Relaxed structures from a DFT study of TiNF3 adsorbed on N/Ti-terminated TiN(100)

They can include metastable forms and reference structures, such as a clean host or a free molecule. Learned potentials proposed many of the starting structures, and made any amorphous part.

A slab (F3N49Ti49), relaxed in rev-vdW-DF2 with the first 48 atoms held:
101
Lattice="10.7848 0 0 -4.148 9.9552 0 0 0 22.5" pbc="T T F"
N 0.01 0 6
Ti 2.084 0.415 6
N 4.158 0.83 6
Ti 6.232 1.244 6
N 8.306 1.659 6
Ti -0.405 2.074 6
N 1.669 2.489 6
Ti 3.743 2.904 6
N 5.817 3.318 6
Ti 7.891 3.733 6
N -0.82 4.148 6
Ti 1.254 4.563 6
N 3.328 4.978 6
Ti 5.402 5.392 6
N 7.476 5.807 6
Ti -1.234 6.222 6
N 0.84 6.637 6
Ti 2.914 7.052 6
N 4.988 7.466 6
Ti 7.062 7.881 6
N -1.649 8.296 6
Ti 0.425 8.711 6
N 2.499 9.126 6
Ti 4.573 9.54 6
Ti 0.01 0 8.115
N 2.084 0.415 8.115
Ti 4.158 0.83 8.115
N 6.232 1.244 8.115
Ti 8.306 1.659 8.115
N -0.405 2.074 8.115
Ti 1.669 2.489 8.115
N 3.743 2.904 8.115
Ti 5.817 3.318 8.115
N 7.891 3.733 8.115
Ti -0.82 4.148 8.115
N 1.254 4.563 8.115
Ti 3.328 4.978 8.115
N 5.402 5.392 8.115
Ti 7.476 5.807 8.115
N -1.234 6.222 8.115
Ti 0.84 6.637 8.115
N 2.914 7.052 8.115
Ti 4.988 7.466 8.115
N 7.062 7.881 8.115
Ti -1.649 8.296 8.115
N 0.425 8.711 8.115
Ti 2.499 9.126 8.115
N 4.573 9.54 8.115
N 0.008 -0.001 10.236
Ti 2.088 0.408 10.207
N 4.157 0.826 10.241
Ti 6.234 1.224 10.223
N 8.305 1.656 10.238
Ti -0.406 2.071 10.213
N 1.667 2.494 10.241
Ti 3.741 2.929 10.222
N 5.815 3.32 10.238
Ti 7.883 3.734 10.209
N -0.819 4.147 10.238
Ti 1.266 4.602 10.223
Ti 5.371 5.412 10.221
N 7.477 5.806 10.241
Ti -1.204 6.23 10.206
Ti 7.043 7.877 10.217
N -1.647 8.297 10.237
Ti 0.455 8.676 10.223
Ti 4.559 9.517 10.224
N 3.327 4.98 10.26
N 0.844 6.638 10.271
Ti 2.894 7.048 10.286
N 4.978 7.465 10.272
N 2.499 9.124 10.261
Ti 0.014 0.018 12.225
Ti 4.138 0.846 12.226
Ti 8.318 1.671 12.226
Ti 1.654 2.471 12.227
Ti 5.835 3.306 12.225
Ti -0.832 4.127 12.225
Ti 7.478 5.787 12.223
Ti -1.67 8.312 12.222
N 1.235 4.526 12.323
N 5.424 5.381 12.323
N -1.267 6.212 12.349
N 0.396 8.738 12.32
N 4.591 9.563 12.328
N 2.083 0.417 12.372
N 6.229 1.261 12.376
N -0.405 2.075 12.375
N 3.741 2.887 12.375
N 7.892 3.733 12.375
Ti 3.352 4.887 12.35
N 2.898 7.05 12.412
Ti 5.1 7.494 12.375
N 7.082 7.885 12.372
Ti 2.486 9.221 12.351
Ti 0.736 6.616 12.603
F 3.409 5.145 14.411
N 1.073 6.683 14.398
Ti 2.809 7.031 14.362
F 4.883 7.446 14.369
F 2.637 9.003 14.413

A slab (F3N49Ti49), relaxed in rev-vdW-DF2 with the first 48 atoms held:
101
Lattice="10.7848 0 0 -4.148 9.9552 0 0 0 22.5" pbc="T T F"
N 0.01 0 6
Ti 2.084 0.415 6
N 4.158 0.83 6
Ti 6.232 1.244 6
N 8.306 1.659 6
Ti -0.405 2.074 6
N 1.669 2.489 6
Ti 3.743 2.904 6
N 5.817 3.318 6
Ti 7.891 3.733 6
N -0.82 4.148 6
Ti 1.254 4.563 6
N 3.328 4.978 6
Ti 5.402 5.392 6
N 7.476 5.807 6
Ti -1.234 6.222 6
N 0.84 6.637 6
Ti 2.914 7.052 6
N 4.988 7.466 6
Ti 7.062 7.881 6
N -1.649 8.296 6
Ti 0.425 8.711 6
N 2.499 9.126 6
Ti 4.573 9.54 6
Ti 0.01 0 8.115
N 2.084 0.415 8.115
Ti 4.158 0.83 8.115
N 6.232 1.244 8.115
Ti 8.306 1.659 8.115
N -0.405 2.074 8.115
Ti 1.669 2.489 8.115
N 3.743 2.904 8.115
Ti 5.817 3.318 8.115
N 7.891 3.733 8.115
Ti -0.82 4.148 8.115
N 1.254 4.563 8.115
Ti 3.328 4.978 8.115
N 5.402 5.392 8.115
Ti 7.476 5.807 8.115
N -1.234 6.222 8.115
Ti 0.84 6.637 8.115
N 2.914 7.052 8.115
Ti 4.988 7.466 8.115
N 7.062 7.881 8.115
Ti -1.649 8.296 8.115
N 0.425 8.711 8.115
Ti 2.499 9.126 8.115
N 4.573 9.54 8.115
Ti 2.056 0.407 10.216
N 4.16 0.828 10.241
Ti 6.268 1.257 10.206
N 1.661 2.487 10.243
Ti 3.746 2.909 10.216
N 5.823 3.32 10.24
Ti 7.914 3.699 10.222
Ti 1.24 4.566 10.22
N 3.327 4.977 10.237
Ti 5.404 5.385 10.212
N 7.477 5.804 10.246
Ti -1.23 6.211 10.224
N 0.839 6.638 10.24
Ti 2.912 7.044 10.217
N 4.987 7.472 10.245
Ti 7.062 7.907 10.222
N -1.651 8.293 10.239
Ti 0.415 8.704 10.215
N 2.501 9.125 10.241
Ti 4.588 9.579 10.221
N 0.007 0.007 10.265
N 8.308 1.66 10.272
Ti -0.437 2.065 10.264
N -0.819 4.144 10.266
Ti 4.158 0.82 12.222
Ti 1.727 2.504 12.219
Ti 5.8 3.33 12.23
Ti 3.334 4.988 12.228
Ti 7.467 5.818 12.231
Ti 0.846 6.641 12.235
Ti 4.981 7.455 12.232
Ti -1.64 8.293 12.232
Ti 2.489 9.108 12.229
N 2.105 0.419 12.336
N 6.197 1.235 12.339
N 7.867 3.759 12.322
N 1.277 4.57 12.342
N 4.557 9.508 12.323
N 3.744 2.903 12.379
Ti -0.823 4.201 12.356
N 5.403 5.395 12.374
N -1.236 6.23 12.374
N 2.914 7.052 12.376
N 7.061 7.872 12.372
N 0.425 8.712 12.376
Ti -4.122 9.908 12.357
N -0.385 2.08 12.453
Ti 8.223 1.643 12.587
F 0.093 0.221 14.38
N 8.402 1.679 14.415
F -0.659 3.977 14.382
Ti -0.687 2.019 14.671
F -0.191 2.116 16.405
